Relaxed structures: HfV3O6

Biaxial strain was applied to HfV3O6 in the (0001) plane. Positive strain is tensile. Indices refer to the conventional cell of the ordered crystal (R-3). The atoms and the rest of the lattice relaxed, so that the only stress is the imposed one.

HfV3O6 (R-3), relaxed in HSE06 (VASP):
{"group": "R-3", "cell": {"a": 7.737, "c": 13.594}, "sites": [["Hf", "6c", 0, 0, 0.2219], ["O", "18f", 0.0209, 0.2061, 0.6687], ["O", "18f", 0.0665, 0.4922, 0.8283], ["V", "18f", 0.0262, 0.2028, 0.4241]]}

HfV3O6 (R-3), -0.8% biaxial strain in the (0001) plane, relaxed in HSE06 (VASP):
{"group": "R-3", "cell": {"a": 7.677, "c": 13.675}, "sites": [["Hf", "6c", 0, 0, 0.2232], ["O", "18f", 0.0218, 0.2082, 0.6683], ["O", "18f", 0.0673, 0.4909, 0.8286], ["V", "18f", 0.0266, 0.2034, 0.4241]]}

HfV3O6 (R-3), -0.8% biaxial strain in the (0001) plane, relaxed in PBEsol (VASP):
{"group": "R-3", "cell": {"a": 7.658, "c": 13.702}, "sites": [["Hf", "6c", 0, 0, 0.2244], ["O", "18f", 0.0242, 0.2115, 0.6681], ["O", "18f", 0.0684, 0.489, 0.8288], ["V", "18f", 0.0277, 0.2059, 0.4234]]}

HfV3O6 (R-3), -0.8% biaxial strain in the (0001) plane, relaxed in r2SCAN (VASP):
{"group": "R-3", "cell": {"a": 7.693, "c": 13.748}, "sites": [["Hf", "6c", 0, 0, 0.2235], ["O", "18f", 0.0233, 0.2098, 0.6685], ["O", "18f", 0.0687, 0.4905, 0.8289], ["V", "18f", 0.0267, 0.205, 0.4236]]}

HfV3O6 (R-3), -1.6% biaxial strain in the (0001) plane, relaxed in HSE06 (VASP):
{"group": "R-3", "cell": {"a": 7.615, "c": 13.762}, "sites": [["Hf", "6c", 0, 0, 0.2244], ["O", "18f", 0.0228, 0.2104, 0.6679], ["O", "18f", 0.0681, 0.4894, 0.8289], ["V", "18f", 0.0268, 0.204, 0.424]]}

HfV3O6 (R-3), -1.6% biaxial strain in the (0001) plane, relaxed in PBEsol (VASP):
{"group": "R-3", "cell": {"a": 7.596, "c": 13.79}, "sites": [["Hf", "6c", 0, 0, 0.2259], ["O", "18f", 0.0252, 0.2137, 0.6675], ["O", "18f", 0.0694, 0.4875, 0.8292], ["V", "18f", 0.0279, 0.2066, 0.4234]]}

HfV3O6 (R-3), -1.6% biaxial strain in the (0001) plane, relaxed in r2SCAN (VASP):
{"group": "R-3", "cell": {"a": 7.63, "c": 13.834}, "sites": [["Hf", "6c", 0, 0, 0.2247], ["O", "18f", 0.0243, 0.212, 0.6681], ["O", "18f", 0.0693, 0.4888, 0.8292], ["V", "18f", 0.0271, 0.2056, 0.4235]]}

HfV3O6 (R-3), -2.4% biaxial strain in the (0001) plane, relaxed in HSE06 (VASP):
{"group": "R-3", "cell": {"a": 7.553, "c": 13.853}, "sites": [["Hf", "6c", 0, 0, 0.2257], ["O", "18f", 0.0239, 0.2126, 0.6675], ["O", "18f", 0.0688, 0.4878, 0.8293], ["V", "18f", 0.027, 0.2045, 0.4239]]}

HfV3O6 (R-3), -2.4% biaxial strain in the (0001) plane, relaxed in PBEsol (VASP):
{"group": "R-3", "cell": {"a": 7.534, "c": 13.879}, "sites": [["Hf", "6c", 0, 0, 0.2274], ["O", "18f", 0.0262, 0.2159, 0.6669], ["O", "18f", 0.0703, 0.4856, 0.8295], ["V", "18f", 0.0282, 0.2073, 0.4235]]}

HfV3O6 (R-3), -2.4% biaxial strain in the (0001) plane, relaxed in r2SCAN (VASP):
{"group": "R-3", "cell": {"a": 7.568, "c": 13.924}, "sites": [["Hf", "6c", 0, 0, 0.2261], ["O", "18f", 0.0254, 0.2142, 0.6676], ["O", "18f", 0.0701, 0.4871, 0.8295], ["V", "18f", 0.0273, 0.2063, 0.4235]]}

HfV3O6 (R-3), -2.4% biaxial strain in the (0001) plane, other dimensions held, relaxed in HSE06 (VASP):
{"group": "R-3", "cell": {"a": 7.553, "c": 13.594}, "sites": [["Hf", "6c", 0, 0, 0.2229], ["O", "18f", 0.0252, 0.2135, 0.6689], ["O", "18f", 0.0685, 0.4844, 0.828], ["V", "18f", 0.0295, 0.2057, 0.4235]]}

HfV3O6 (R-3), -2.4% biaxial strain in the (0001) plane, other dimensions held, relaxed in PBEsol (VASP):
{"group": "R-3", "cell": {"a": 7.534, "c": 13.615}, "sites": [["Hf", "6c", 0, 0, 0.2244], ["O", "18f", 0.0281, 0.2171, 0.6685], ["O", "18f", 0.0697, 0.4819, 0.8283], ["V", "18f", 0.0308, 0.2082, 0.4229]]}

HfV3O6 (R-3), -2.4% biaxial strain in the (0001) plane, other dimensions held, relaxed in r2SCAN (VASP):
{"group": "R-3", "cell": {"a": 7.568, "c": 13.659}, "sites": [["Hf", "6c", 0, 0, 0.2232], ["O", "18f", 0.0269, 0.2151, 0.6691], ["O", "18f", 0.0697, 0.4839, 0.8283], ["V", "18f", 0.0298, 0.2072, 0.423]]}
